Relaxed structures from a DFT study of the reaction O-H* + BCl3 → O-BCl2* + HCl (first ligand exchange) on α-cristobalite SiO2(101) with 4.9 single silanols per nm²

They can include metastable forms and reference structures, such as a clean host or a free molecule. Learned potentials proposed many of the starting structures, and made any amorphous part.

A slab (BCl3H16O64Si32), relaxed in r2SCAN+rVV10 with the first 40 atoms held:
116
Lattice="12.8567 0 0 -2.0524 12.6918 0 0 0 22.5" pbc="T T F"
H 7.08 2.814 6
H 3.353 5.987 6
H -0.375 9.16 6
H 8.755 12.333 6
H 1.73 0.184 6.474
H 10.859 3.357 6.474
H 7.132 6.53 6.474
H 3.405 9.703 6.474
O 5.86 1.102 7.332
O 2.133 4.275 7.332
O 11.262 7.448 7.332
O 7.535 10.621 7.332
Si 6.589 2.542 7.355
Si 2.862 5.715 7.355
Si -0.866 8.888 7.355
Si 8.264 12.061 7.355
Si 2.254 0.295 7.843
O 9.267 0.518 7.774
Si 11.383 3.467 7.843
O 5.539 3.691 7.774
Si 7.656 6.64 7.843
O 1.812 6.864 7.774
Si 3.929 9.813 7.843
O 10.941 10.037 7.774
O 0 2.816 7.898
O 9.129 5.989 7.898
O 5.402 9.162 7.898
O 1.675 12.335 7.898
Si 5.232 0.017 8.345
O 2.383 1.84 8.29
Si 1.505 3.19 8.345
O 11.512 5.013 8.29
Si 10.634 6.363 8.345
O 7.785 8.186 8.29
Si 6.907 9.536 8.345
O 4.058 11.358 8.29
O 7.806 2.577 8.414
O 4.078 5.75 8.414
O 0.351 8.923 8.414
O 9.481 12.096 8.414
Si 1.642 8.061 8.845
Si 9.108 1.721 8.85
O 10.409 2.674 8.866
Si 5.378 4.897 8.864
O 6.684 5.846 8.862
O 2.952 9.013 8.867
Si 10.779 11.237 8.852
O -0.774 12.191 8.863
O 5.252 0.644 9.837
O 1.539 3.822 9.826
O 10.658 7.005 9.822
O 6.965 10.15 9.836
O 1.38 7.451 10.314
O 10.566 10.661 10.341
O 8.922 1.152 10.356
O 5.193 4.392 10.391
O 0.126 2.117 11.231
O 9.252 5.296 11.225
O 5.55 8.423 11.228
O 1.767 11.636 11.216
Si 4.588 0.363 11.28
Si 0.888 3.546 11.272
Si 10.012 6.729 11.269
Si 6.341 9.831 11.28
O -0.152 4.729 11.619
O 8.977 7.912 11.63
O 5.281 11.019 11.619
O 3.604 1.566 11.687
Si 1.899 7.629 11.831
Si 9.437 1.35 11.88
Si 5.659 4.56 11.94
Si 11.081 10.833 11.869
O 3.378 6.992 11.957
O -0.31 10.181 12.028
O 10.905 0.743 12.107
O 7.145 3.97 12.141
O 2.063 9.192 12.198
O 9.491 2.898 12.311
Si 4.865 7.47 12.348
Si 1.227 10.567 12.317
O -1.632 12.393 12.263
O 5.791 0.332 12.386
Si 12.462 1.085 12.376
O 2.052 3.567 12.391
Si 8.698 4.305 12.388
O 5.721 6.104 12.44
O 11.18 6.743 12.381
O 7.46 9.865 12.433
Si 5.092 12.221 12.648
O 8.395 0.506 12.815
Si 3.363 2.719 12.809
Si -0.379 5.86 12.76
O 0.905 6.844 12.83
Si 8.808 9.024 12.806
O 10.04 10.066 12.826
O 4.645 3.704 12.858
O 4.866 8.39 13.707
O 1.502 11.264 13.732
O -0.19 1.774 13.834
O 8.913 5.018 13.835
H 4.861 10.426 14.117
O 4.871 11.411 14.149
O 2.997 2.083 14.248
H 9.814 5.017 14.188
O -0.743 5.151 14.176
H 0.657 1.613 14.273
H 8.553 7.379 14.298
H 4.146 8.262 14.341
O 8.66 8.334 14.252
H -0.363 4.284 14.358
H 3.594 1.462 14.689
H 4.122 11.788 14.824
B 1.539 11.035 15.098
Cl 2.353 9.416 15.58
Cl 2.834 12.458 15.8
Cl -0.027 11.306 15.966

A slab (BCl3H16O64Si32), relaxed in r2SCAN+rVV10 with the first 40 atoms held:
116
Lattice="12.8567 0 0 -2.0524 12.6918 0 0 0 22.5" pbc="T T F"
H 7.08 2.814 6
H 3.353 5.987 6
H -0.375 9.16 6
H 8.755 12.333 6
H 1.73 0.184 6.474
H 10.859 3.357 6.474
H 7.132 6.53 6.474
H 3.405 9.703 6.474
O 5.86 1.102 7.332
O 2.133 4.275 7.332
O 11.262 7.448 7.332
O 7.535 10.621 7.332
Si 6.589 2.542 7.355
Si 2.862 5.715 7.355
Si -0.866 8.888 7.355
Si 8.264 12.061 7.355
Si 2.254 0.295 7.843
O 9.267 0.518 7.774
Si 11.383 3.467 7.843
O 5.539 3.691 7.774
Si 7.656 6.64 7.843
O 1.812 6.864 7.774
Si 3.929 9.813 7.843
O 10.941 10.037 7.774
O 0 2.816 7.898
O 9.129 5.989 7.898
O 5.402 9.162 7.898
O 1.675 12.335 7.898
Si 5.232 0.017 8.345
O 2.383 1.84 8.29
Si 1.505 3.19 8.345
O 11.512 5.013 8.29
Si 10.634 6.363 8.345
O 7.785 8.186 8.29
Si 6.907 9.536 8.345
O 4.058 11.358 8.29
O 7.806 2.577 8.414
O 4.078 5.75 8.414
O 0.351 8.923 8.414
O 9.481 12.096 8.414
Si 9.106 1.719 8.854
O 10.408 2.674 8.866
Si 5.379 4.896 8.858
O 6.683 5.847 8.862
Si 1.649 8.066 8.854
O 2.954 9.019 8.863
Si 10.775 11.236 8.851
O -0.775 12.188 8.865
O 5.237 0.632 9.839
O 1.531 3.811 9.834
O 10.657 6.998 9.826
O 6.968 10.19 9.813
O 10.528 10.65 10.333
O 8.915 1.147 10.357
O 5.196 4.373 10.377
O 1.449 7.511 10.358
O 5.522 8.453 11.148
O 9.264 5.281 11.241
Si 6.297 9.873 11.231
O 1.696 11.666 11.245
Si 4.564 0.369 11.282
O 0.107 2.12 11.254
Si 0.878 3.545 11.284
Si 10.01 6.72 11.272
O -0.145 4.748 11.627
O 8.961 7.898 11.623
O 5.232 11.045 11.567
O 3.61 1.607 11.663
Si 9.411 1.321 11.891
Si 5.675 4.558 11.917
Si 1.928 7.704 11.894
Si 11.043 10.812 11.858
O -0.349 10.16 12
O 10.884 0.72 12.116
O 7.15 3.953 12.134
O 3.417 7.115 12.092
O 9.484 2.87 12.322
Si 4.954 7.5 12.338
O 2.037 9.26 12.321
O -1.665 12.37 12.258
O 5.756 0.319 12.387
Si 12.437 1.07 12.382
O 2.036 3.567 12.412
Si 8.703 4.281 12.396
O 5.775 6.115 12.363
O 11.179 6.759 12.388
O 7.425 9.901 12.38
Si 1.155 10.618 12.37
Si 5.048 12.2 12.669
O 8.367 0.473 12.814
Si 3.373 2.742 12.8
Si -0.368 5.887 12.76
O 0.911 6.875 12.838
Si 8.74 9.032 12.763
O 10.011 10.028 12.827
O 4.636 3.751 12.85
O 5.142 8.366 13.728
O -0.207 1.735 13.85
O 8.928 4.991 13.843
O 1.251 11.364 13.794
H 4.914 10.266 13.949
O 4.833 11.247 14.066
H 0.667 1.626 14.247
O 3.049 2.084 14.242
H 9.818 4.922 14.215
O -0.731 5.195 14.186
H 5.97 8.228 14.212
O 8.374 8.334 14.182
H -0.296 4.367 14.414
H 8.735 7.46 14.363
H 1.751 10.994 14.539
H 3.683 1.469 14.63
Cl 6.163 0.717 15.531
B 4.587 11.638 15.569
Cl 3.211 10.536 16.128
Cl 6.124 11.311 16.461

A slab (BCl3H16O64Si32), relaxed in r2SCAN+rVV10 with the first 40 atoms held:
116
Lattice="12.8567 0 0 -2.0524 12.6918 0 0 0 22.5" pbc="T T F"
H 7.08 2.814 6
H 3.353 5.987 6
H -0.375 9.16 6
H 8.755 12.333 6
H 1.73 0.184 6.474
H 10.859 3.357 6.474
H 7.132 6.53 6.474
H 3.405 9.703 6.474
O 5.86 1.102 7.332
O 2.133 4.275 7.332
O 11.262 7.448 7.332
O 7.535 10.621 7.332
Si 6.589 2.542 7.355
Si 2.862 5.715 7.355
Si -0.866 8.888 7.355
Si 8.264 12.061 7.355
Si 2.254 0.295 7.843
O 9.267 0.518 7.774
Si 11.383 3.467 7.843
O 5.539 3.691 7.774
Si 7.656 6.64 7.843
O 1.812 6.864 7.774
Si 3.929 9.813 7.843
O 10.941 10.037 7.774
O 0 2.816 7.898
O 9.129 5.989 7.898
O 5.402 9.162 7.898
O 1.675 12.335 7.898
Si 5.232 0.017 8.345
O 2.383 1.84 8.29
Si 1.505 3.19 8.345
O 11.512 5.013 8.29
Si 10.634 6.363 8.345
O 7.785 8.186 8.29
Si 6.907 9.536 8.345
O 4.058 11.358 8.29
O 7.806 2.577 8.414
O 4.078 5.75 8.414
O 0.351 8.923 8.414
O 9.481 12.096 8.414
Si 1.651 8.064 8.849
Si 9.103 1.718 8.856
O 10.407 2.671 8.864
Si 5.379 4.893 8.854
O 6.68 5.85 8.862
O 2.949 9.026 8.864
Si 10.782 11.236 8.852
O -0.774 12.195 8.863
O 5.215 0.685 9.813
O 1.517 3.831 9.824
O 10.64 7.005 9.826
O 6.941 10.189 9.815
O 1.469 7.483 10.346
O 10.636 10.628 10.344
O 8.887 1.142 10.352
O 5.2 4.326 10.355
O 5.443 8.56 11.223
Si 6.247 9.964 11.246
Si 4.562 0.512 11.27
O 0.006 2.255 11.279
Si 0.839 3.642 11.274
O 9.201 5.367 11.282
Si 9.975 6.789 11.278
O 1.723 11.776 11.299
O 5.232 11.189 11.535
O 3.559 1.71 11.635
O -0.147 4.885 11.578
O 8.965 8.009 11.605
Si 9.378 1.349 11.885
Si 5.672 4.568 11.889
Si 1.946 7.711 11.876
Si 11.06 10.907 11.884
O 10.847 0.734 12.098
O 3.415 7.117 12.144
O -1.67 12.488 12.145
O 7.134 3.946 12.154
O 5.805 6.143 12.228
O 2.07 9.301 12.184
O -0.318 10.31 12.212
O 9.492 2.915 12.253
Si 1.231 10.651 12.332
O 5.755 0.515 12.357
Si 12.385 1.147 12.367
O 1.999 3.67 12.399
Si 8.685 4.305 12.403
O 11.141 6.837 12.4
Si 4.962 7.508 12.369
O 7.392 9.986 12.386
Si -0.389 5.98 12.75
Si 8.725 9.14 12.745
Si 4.99 12.292 12.694
O 8.337 0.551 12.848
Si 3.326 2.835 12.797
O 4.605 3.826 12.845
O 0.882 6.981 12.841
O 9.991 10.145 12.82
O 5.189 8.203 13.823
O 1.689 11.302 13.846
O -0.261 1.749 13.855
O 8.918 4.946 13.877
H 2.681 11.379 13.962
O 4.485 11.513 14.045
O 2.977 2.181 14.225
H 9.819 4.9 14.223
O -0.737 5.258 14.162
H 6.08 8.138 14.192
O 8.365 8.453 14.172
H 4.894 10.674 14.295
H 0.503 1.43 14.353
H -0.21 4.503 14.442
H 8.892 7.71 14.479
H 3.556 1.602 14.738
Cl -0.703 11.717 15.151
B 1.055 11.252 15.301
Cl 1.3 9.563 15.916
Cl 2.028 12.519 16.222

A slab (BCl3H16O64Si32), relaxed in r2SCAN+rVV10 with the first 40 atoms held:
116
Lattice="12.8567 0 0 -2.0524 12.6918 0 0 0 22.5" pbc="T T F"
H 7.08 2.814 6
H 3.353 5.987 6
H -0.375 9.16 6
H 8.755 12.333 6
H 1.73 0.184 6.474
H 10.859 3.357 6.474
H 7.132 6.53 6.474
H 3.405 9.703 6.474
O 5.86 1.102 7.332
O 2.133 4.275 7.332
O 11.262 7.448 7.332
O 7.535 10.621 7.332
Si 6.589 2.542 7.355
Si 2.862 5.715 7.355
Si -0.866 8.888 7.355
Si 8.264 12.061 7.355
Si 2.254 0.294 7.843
O 9.266 0.518 7.774
Si 11.383 3.467 7.843
O 5.539 3.691 7.774
Si 7.656 6.64 7.843
O 1.812 6.864 7.774
Si 3.929 9.813 7.843
O 10.942 10.037 7.774
O 0 2.816 7.898
O 9.129 5.989 7.898
O 5.402 9.162 7.898
O 1.675 12.335 7.898
Si 5.232 0.017 8.345
O 2.383 1.84 8.29
Si 1.505 3.19 8.345
O 11.512 5.013 8.29
Si 10.634 6.363 8.345
O 7.785 8.186 8.29
Si 6.907 9.536 8.345
O 4.058 11.358 8.29
O 7.806 2.577 8.414
O 4.078 5.75 8.414
O 0.351 8.923 8.414
O 9.48 12.096 8.414
Si 9.106 1.718 8.854
O 10.408 2.673 8.866
Si 5.379 4.896 8.858
O 6.683 5.848 8.863
Si 1.649 8.067 8.854
O 2.955 9.019 8.864
Si 10.775 11.236 8.851
O -0.776 12.188 8.865
O 5.239 0.632 9.839
O 1.529 3.81 9.835
O 10.653 6.999 9.826
O 6.968 10.193 9.811
O 10.529 10.648 10.332
O 8.915 1.144 10.356
O 5.196 4.372 10.376
O 1.451 7.512 10.359
O 5.524 8.456 11.147
O 9.262 5.286 11.246
Si 6.297 9.877 11.229
O 1.695 11.673 11.249
Si 4.565 0.374 11.282
O 0.102 2.127 11.261
Si 0.879 3.549 11.287
Si 10.008 6.724 11.274
O -0.139 4.755 11.632
O 8.963 7.904 11.629
O 5.23 11.049 11.564
O 3.615 1.615 11.659
Si 9.412 1.32 11.89
Si 5.677 4.559 11.915
Si 1.933 7.709 11.893
Si 11.046 10.814 11.857
O -0.347 10.16 12.001
O 10.884 0.716 12.114
O 7.151 3.95 12.134
O 3.422 7.117 12.094
O 9.487 2.87 12.316
Si 4.96 7.501 12.337
O 2.043 9.265 12.317
O -1.66 12.372 12.251
O 5.756 0.324 12.388
Si 12.437 1.069 12.383
O 2.037 3.567 12.416
Si 8.704 4.28 12.398
O 5.782 6.117 12.357
O 11.18 6.764 12.387
O 7.425 9.91 12.378
Si 1.157 10.62 12.371
Si 5.047 12.203 12.667
O 8.368 0.474 12.813
Si 3.377 2.746 12.8
Si -0.365 5.896 12.762
O 0.915 6.884 12.839
Si 8.74 9.042 12.765
O 10.012 10.035 12.828
O 4.636 3.76 12.851
O 5.151 8.363 13.728
O 8.927 4.981 13.849
O 1.252 11.361 13.798
O -0.21 1.722 13.855
H 4.913 10.267 13.946
O 4.831 11.248 14.063
O 3.062 2.082 14.243
H 9.816 4.913 14.221
O -0.732 5.215 14.192
H 5.984 8.231 14.205
O 8.366 8.352 14.186
H 0.66 1.606 14.257
H 8.746 7.491 14.389
H -0.26 4.419 14.457
H 1.756 10.991 14.54
H 3.703 1.472 14.626
Cl 6.179 0.719 15.531
B 4.601 11.639 15.564
Cl 3.229 10.54 16.137
Cl 6.148 11.31 16.441

A slab (BCl2H15O64Si32), relaxed in r2SCAN+rVV10 with the first 40 atoms held:
114
Lattice="12.8567 0 0 -2.0524 12.6918 0 0 0 22.5" pbc="T T F"
H 7.08 2.814 6
H 3.353 5.987 6
H -0.375 9.16 6
H 8.755 12.333 6
H 1.73 0.184 6.474
H 10.859 3.357 6.474
H 7.132 6.53 6.474
H 3.405 9.703 6.474
O 5.86 1.102 7.332
O 2.133 4.275 7.332
O 11.262 7.448 7.332
O 7.535 10.621 7.332
Si 6.589 2.542 7.355
Si 2.862 5.715 7.355
Si -0.866 8.888 7.355
Si 8.264 12.061 7.355
Si 2.254 0.295 7.843
O 9.267 0.518 7.774
Si 11.383 3.467 7.843
O 5.539 3.691 7.774
Si 7.656 6.64 7.843
O 1.812 6.864 7.774
Si 3.929 9.813 7.843
O 10.941 10.037 7.774
O 0 2.816 7.898
O 9.129 5.989 7.898
O 5.402 9.162 7.898
O 1.675 12.335 7.898
Si 5.232 0.017 8.345
O 2.383 1.84 8.29
Si 1.505 3.19 8.345
O 11.512 5.013 8.29
Si 10.634 6.363 8.345
O 7.785 8.186 8.29
Si 6.907 9.536 8.345
O 4.058 11.358 8.29
O 7.806 2.577 8.414
O 4.078 5.75 8.414
O 0.351 8.923 8.414
O 9.481 12.096 8.414
Si 9.107 1.72 8.854
O 10.408 2.676 8.863
Si 5.378 4.893 8.854
O 6.68 5.847 8.863
Si 1.651 8.063 8.852
O 2.95 9.023 8.864
Si 10.777 11.238 8.85
O -0.773 12.189 8.865
O 5.235 0.641 9.837
O 1.523 3.836 9.819
O 10.664 7.009 9.82
O 6.932 10.18 9.821
O 1.468 7.479 10.348
O 10.552 10.666 10.344
O 8.929 1.155 10.357
O 5.189 4.326 10.356
O 0.097 2.154 11.242
O 9.203 5.341 11.22
O 5.448 8.53 11.223
Si 4.589 0.428 11.299
Si 0.856 3.586 11.26
Si 9.984 6.759 11.256
Si 6.249 9.939 11.257
O 1.711 11.719 11.289
O 3.593 1.648 11.649
O -0.177 4.784 11.592
O 8.961 7.963 11.582
O 5.243 11.155 11.586
Si 9.397 1.368 11.895
Si 5.668 4.551 11.889
Si 1.928 7.688 11.888
Si 11.027 10.859 11.878
O 10.872 0.767 12.149
O 7.137 3.938 12.135
O -0.359 10.22 12.078
O 3.404 7.103 12.156
O 2.028 9.264 12.241
O 9.511 2.935 12.274
O 5.789 6.119 12.252
Si 1.173 10.618 12.336
O -1.682 12.417 12.271
O 5.753 0.415 12.418
Si 12.424 1.124 12.386
O 2.021 3.636 12.378
Si 8.684 4.315 12.371
O 11.14 6.778 12.389
Si 4.952 7.493 12.374
O 7.405 9.94 12.388
Si -0.4 5.906 12.742
Si 8.72 9.07 12.742
O 8.34 0.585 12.831
Si 3.342 2.791 12.774
O 4.618 3.782 12.85
O 0.873 6.902 12.828
O 9.989 10.073 12.837
Si 5.036 12.254 12.764
O -0.187 1.81 13.842
O 8.907 5.028 13.822
O 5.19 8.191 13.827
O 1.353 11.301 13.815
O 8.374 8.326 14.148
H 0.723 1.785 14.172
O 2.939 2.147 14.207
H 9.804 4.968 14.181
O -0.75 5.185 14.159
H 6.095 8.153 14.169
O 4.79 11.52 14.185
H -0.372 4.314 14.324
H 8.703 7.427 14.268
H 4.979 10.577 14.255
H 3.499 1.497 14.652
B 1.884 11.073 15.018
Cl 2.358 9.479 15.568
Cl 2.044 12.434 16.137

A slab (BCl2H15O64Si32), relaxed in r2SCAN+rVV10 with the first 40 atoms held:
114
Lattice="12.8567 0 0 -2.0524 12.6918 0 0 0 22.5" pbc="T T F"
H 7.08 2.814 6
H 3.353 5.987 6
H -0.375 9.16 6
H 8.755 12.333 6
H 1.73 0.184 6.474
H 10.859 3.357 6.474
H 7.132 6.53 6.474
H 3.405 9.703 6.474
O 5.86 1.102 7.332
O 2.133 4.275 7.332
O 11.262 7.448 7.332
O 7.535 10.621 7.332
Si 6.589 2.542 7.355
Si 2.862 5.715 7.355
Si -0.866 8.888 7.355
Si 8.264 12.061 7.355
Si 2.254 0.295 7.843
O 9.267 0.518 7.774
Si 11.383 3.467 7.843
O 5.539 3.691 7.774
Si 7.656 6.64 7.843
O 1.812 6.864 7.774
Si 3.929 9.813 7.843
O 10.941 10.037 7.774
O 0 2.816 7.898
O 9.129 5.989 7.898
O 5.402 9.162 7.898
O 1.675 12.335 7.898
Si 5.232 0.017 8.345
O 2.383 1.84 8.29
Si 1.505 3.19 8.345
O 11.512 5.013 8.29
Si 10.634 6.363 8.345
O 7.785 8.186 8.29
Si 6.907 9.536 8.345
O 4.058 11.358 8.29
O 7.806 2.577 8.414
O 4.078 5.75 8.414
O 0.351 8.923 8.414
O 9.481 12.096 8.414
Si 10.777 11.238 8.85
Si 9.107 1.719 8.854
O 10.408 2.676 8.863
Si 5.378 4.893 8.854
O 6.68 5.848 8.863
Si 1.651 8.064 8.852
O 2.95 9.023 8.864
O -0.773 12.189 8.865
O 5.236 0.643 9.836
O 1.521 3.836 9.82
O 10.661 7.01 9.821
O 6.932 10.181 9.82
O 1.468 7.48 10.348
O 10.554 10.661 10.342
O 8.929 1.149 10.354
O 5.191 4.325 10.356
O 0.095 2.159 11.249
O 9.206 5.342 11.227
O 5.456 8.528 11.224
Si 4.591 0.429 11.298
Si 0.857 3.589 11.264
Si 9.985 6.761 11.259
Si 6.252 9.939 11.258
O 1.715 11.719 11.288
O 3.593 1.648 11.649
O -0.171 4.789 11.599
O 8.962 7.965 11.589
O 5.243 11.153 11.587
Si 9.401 1.362 11.891
Si 5.673 4.548 11.888
Si 1.934 7.69 11.886
Si 11.033 10.858 11.874
O 10.875 0.758 12.144
O 7.142 3.934 12.134
O -0.354 10.217 12.073
O 3.409 7.101 12.15
O 2.036 9.266 12.238
O 9.516 2.929 12.265
O 5.794 6.116 12.252
Si 1.178 10.617 12.334
O -1.673 12.417 12.26
O 5.756 0.418 12.417
Si 12.426 1.119 12.385
O 2.024 3.637 12.38
Si 8.689 4.309 12.373
O 11.143 6.784 12.388
Si 4.957 7.49 12.374
O 7.409 9.946 12.388
Si -0.396 5.915 12.744
Si 8.724 9.077 12.744
O 8.344 0.582 12.83
Si 3.345 2.791 12.775
O 4.623 3.78 12.849
O 0.879 6.908 12.829
O 9.995 10.076 12.836
Si 5.037 12.255 12.763
O -0.189 1.791 13.848
O 8.915 5.008 13.828
O 5.191 8.186 13.828
O 1.353 11.299 13.814
H 0.721 1.767 14.178
O 2.945 2.147 14.209
H 9.813 4.949 14.183
O -0.752 5.205 14.165
H 6.094 8.143 14.174
O 8.375 8.343 14.154
O 4.786 11.523 14.185
H 8.734 7.461 14.302
H 4.987 10.584 14.262
H -0.331 4.364 14.369
H 3.505 1.496 14.651
B 1.888 11.074 15.016
Cl 2.37 9.482 15.565
Cl 2.048 12.435 16.134

A slab (BCl2H15O64Si32), relaxed in r2SCAN+rVV10 with the first 40 atoms held:
114
Lattice="12.8567 0 0 -2.0524 12.6918 0 0 0 22.5" pbc="T T F"
H 7.08 2.814 6
H 3.353 5.987 6
H -0.375 9.16 6
H 8.755 12.333 6
H 1.73 0.184 6.474
H 10.859 3.357 6.474
H 7.132 6.53 6.474
H 3.405 9.703 6.474
O 5.86 1.102 7.332
O 2.133 4.275 7.332
O 11.262 7.448 7.332
O 7.535 10.621 7.332
Si 6.589 2.542 7.355
Si 2.862 5.715 7.355
Si -0.866 8.888 7.355
Si 8.264 12.061 7.355
Si 2.254 0.295 7.843
O 9.267 0.518 7.774
Si 11.383 3.467 7.843
O 5.539 3.691 7.774
Si 7.656 6.64 7.843
O 1.812 6.864 7.774
Si 3.929 9.813 7.843
O 10.941 10.037 7.774
O 0 2.816 7.898
O 9.129 5.989 7.898
O 5.402 9.162 7.898
O 1.675 12.335 7.898
Si 5.232 0.017 8.345
O 2.383 1.84 8.29
Si 1.505 3.19 8.345
O 11.512 5.013 8.29
Si 10.634 6.363 8.345
O 7.785 8.186 8.29
Si 6.907 9.536 8.345
O 4.058 11.358 8.29
O 7.806 2.577 8.414
O 4.078 5.75 8.414
O 0.351 8.923 8.414
O 9.481 12.096 8.414
Si 10.776 11.238 8.849
Si 9.107 1.72 8.852
O 10.408 2.676 8.862
Si 5.379 4.893 8.853
O 6.68 5.849 8.863
Si 1.65 8.065 8.852
O 2.951 9.021 8.865
O -0.772 12.187 8.866
O 5.242 0.626 9.843
O 1.53 3.827 9.824
O 10.67 7.012 9.819
O 6.925 10.177 9.823
O 1.452 7.488 10.349
O 10.54 10.667 10.34
O 8.931 1.149 10.351
O 5.195 4.325 10.355
O 0.127 2.117 11.24
O 9.228 5.321 11.208
O 5.463 8.511 11.225
Si 4.617 0.395 11.312
Si 0.875 3.554 11.267
Si 9.999 6.744 11.255
Si 6.257 9.924 11.266
O 1.747 11.68 11.302
O -0.166 4.74 11.612
O 8.966 7.933 11.596
O 5.248 11.132 11.616
O 3.61 1.608 11.665
Si 9.418 1.358 11.883
Si 5.689 4.539 11.884
Si 1.931 7.663 11.886
Si 11.035 10.833 11.87
O -0.349 10.182 12.02
O 10.89 0.738 12.116
O 7.16 3.926 12.118
O 3.409 7.068 12.108
O 9.544 2.923 12.263
O 5.801 6.105 12.263
O 2.031 9.228 12.293
Si 1.172 10.585 12.333
O -1.658 12.387 12.285
O 5.778 0.387 12.431
Si 12.438 1.09 12.378
O 2.041 3.594 12.385
Si 8.708 4.298 12.36
O 11.16 6.757 12.381
Si 4.948 7.472 12.364
O 7.42 9.917 12.388
Si -0.391 5.876 12.748
Si 8.731 9.048 12.75
O 8.363 0.593 12.828
Si 3.373 2.766 12.777
O 4.646 3.759 12.842
O 0.892 6.86 12.829
O 10.002 10.046 12.828
Si 5.074 12.245 12.79
O -0.202 1.783 13.838
O 8.926 5.008 13.812
O 5.121 8.171 13.825
O 1.365 11.248 13.818
H 0.69 1.735 14.206
O 3 2.131 14.225
H 9.822 4.951 14.173
O -0.751 5.17 14.169
H 6.017 8.19 14.186
O 8.397 8.319 14.164
O 4.953 11.549 14.24
H -0.378 4.299 14.342
H 8.712 7.415 14.283
H 4.773 10.604 14.278
H 3.642 1.608 14.716
B 0.816 11.389 15.022
Cl -0.748 10.714 15.436
Cl 1.696 12.307 16.247

A slab (BCl2H15O64Si32), relaxed in r2SCAN+rVV10 with the first 40 atoms held:
114
Lattice="12.8567 0 0 -2.0524 12.6918 0 0 0 22.5" pbc="T T F"
H 7.08 2.814 6
H 3.353 5.987 6
H -0.375 9.16 6
H 8.755 12.333 6
H 1.73 0.184 6.474
H 10.859 3.357 6.474
H 7.132 6.53 6.474
H 3.405 9.703 6.474
O 5.86 1.102 7.332
O 2.133 4.275 7.332
O 11.262 7.448 7.332
O 7.535 10.621 7.332
Si 6.589 2.542 7.355
Si 2.862 5.715 7.355
Si -0.866 8.888 7.355
Si 8.264 12.061 7.355
Si 2.254 0.294 7.843
O 9.266 0.518 7.774
Si 11.383 3.467 7.843
O 5.539 3.691 7.774
Si 7.656 6.64 7.843
O 1.812 6.864 7.774
Si 3.929 9.813 7.843
O 10.942 10.037 7.774
O 0 2.816 7.898
O 9.129 5.989 7.898
O 5.402 9.162 7.898
O 1.675 12.335 7.898
Si 5.232 0.017 8.345
O 2.383 1.84 8.29
Si 1.505 3.19 8.345
O 11.512 5.013 8.29
Si 10.634 6.363 8.345
O 7.785 8.186 8.29
Si 6.907 9.536 8.345
O 4.058 11.358 8.29
O 7.806 2.577 8.414
O 4.078 5.75 8.414
O 0.351 8.923 8.414
O 9.48 12.096 8.414
Si 10.777 11.238 8.849
Si 9.107 1.719 8.854
O 10.408 2.676 8.863
Si 5.378 4.892 8.854
O 6.68 5.848 8.863
Si 1.651 8.064 8.852
O 2.95 9.024 8.864
O -0.774 12.189 8.866
O 5.237 0.645 9.835
O 1.52 3.836 9.82
O 10.658 7.01 9.821
O 6.931 10.183 9.82
O 1.471 7.481 10.349
O 10.554 10.659 10.341
O 8.931 1.146 10.353
O 5.192 4.323 10.356
O 9.2 5.35 11.233
O 5.453 8.535 11.228
Si 4.59 0.436 11.296
O 0.089 2.169 11.255
Si 0.855 3.596 11.266
Si 9.982 6.767 11.26
Si 6.25 9.946 11.257
O 1.712 11.727 11.288
O 3.593 1.656 11.645
O -0.169 4.8 11.6
O 8.963 7.974 11.59
O 5.242 11.161 11.586
Si 9.402 1.364 11.89
Si 5.673 4.55 11.888
Si 1.937 7.696 11.886
Si 11.034 10.861 11.871
O 10.875 0.759 12.148
O 7.141 3.935 12.139
O -0.353 10.219 12.074
O 5.795 6.12 12.245
O 3.41 7.107 12.158
O 2.04 9.273 12.234
O -1.67 12.422 12.25
O 9.518 2.932 12.254
Si 1.178 10.622 12.332
O 5.753 0.425 12.416
Si 12.426 1.121 12.387
O 2.023 3.643 12.381
Si 8.689 4.31 12.375
O 11.141 6.791 12.39
Si 4.959 7.494 12.376
O 7.407 9.955 12.387
Si -0.396 5.926 12.745
Si 8.723 9.087 12.744
O 8.343 0.588 12.83
Si 3.345 2.797 12.774
O 4.622 3.786 12.85
O 0.879 6.919 12.83
O 9.996 10.084 12.836
Si 5.035 12.262 12.762
O 8.919 4.997 13.835
O 5.201 8.182 13.832
O 1.355 11.302 13.813
O -0.187 1.78 13.854
H 0.725 1.762 14.179
O 2.947 2.148 14.206
H 9.819 4.94 14.184
O -0.752 5.221 14.168
H 6.108 8.144 14.169
O 8.367 8.36 14.156
O 4.777 11.531 14.183
H 8.754 7.495 14.329
H 5.005 10.599 14.271
H -0.302 4.402 14.397
H 3.508 1.498 14.647
B 1.89 11.077 15.015
Cl 2.366 9.484 15.566
Cl 2.049 12.439 16.133
